Relaxed point defects in GaInAs2 (I-42d)

Each is one defect in a periodic cell, named by the atoms that it adds and removes. Nearby atoms may have rearranged, and its site needn't be the most stable one. Unless it was free, the lattice is the bulk crystal's, which may come from another functional.

One Ga vacancy (As32Ga15In16), relaxed in r2SCAN:
63
Lattice="-11.7988 0 0 0 -11.7988 0 17.6983 17.6983 11.7025" pbc="T T T"
Ga -11.799 -5.899 -0.001
Ga -5.899 -5.899 0
Ga -5.899 0 0.001
In -8.924 -8.924 0.055
In -2.875 -2.875 0.055
As -1.159 -1.334 1.358
As 1.159 1.334 1.358
As -7.237 -7.39 1.458
As -1.319 -7.395 1.456
As -4.562 -4.408 1.458
As 1.319 -4.404 1.456
As -7.253 -1.468 1.455
As -4.546 1.468 1.455
In -2.947 -5.913 2.912
In 2.947 -5.886 2.912
Ga -5.914 -2.942 2.915
Ga -0.047 -2.9 2.887
In -2.884 -0.052 2.868
In 2.884 0.052 2.868
Ga -5.885 2.942 2.915
Ga 0.047 2.9 2.887
As -1.479 -4.274 4.381
As 4.424 -4.274 4.396
As -4.421 -1.617 4.374
As 1.478 -1.626 4.374
As -1.478 1.626 4.374
As 4.421 1.617 4.374
As -4.424 4.274 4.396
As 1.479 4.274 4.381
Ga 8.836 -2.956 5.845
In 0 0 5.831
Ga 2.963 2.956 5.845
Ga 2.943 -2.936 5.858
In 5.899 0 5.851
Ga 8.856 2.936 5.858
In 0 5.899 5.851
In 5.899 5.899 5.872
As 1.626 1.475 7.306
As 7.517 1.478 7.329
As 4.273 4.421 7.329
As 10.174 4.42 7.321
As 1.625 7.378 7.321
As 7.526 7.378 7.329
As 4.282 10.321 7.329
As 10.173 10.324 7.306
In 5.952 3.015 8.835
In 11.812 2.952 8.791
Ga 2.999 5.947 8.815
Ga 8.799 5.852 8.815
In 5.847 8.784 8.835
In 11.785 8.847 8.791
Ga 2.957 11.814 8.788
Ga 8.842 11.784 8.788
As 13.295 4.58 10.247
As 10.303 7.219 10.247
As 7.367 10.445 10.247
As 13.29 10.462 10.244
As 10.308 13.136 10.244
As 4.432 13.153 10.247
As 7.233 4.741 10.344
As 4.566 7.058 10.344
In 14.823 8.774 11.647
In 8.774 14.824 11.647
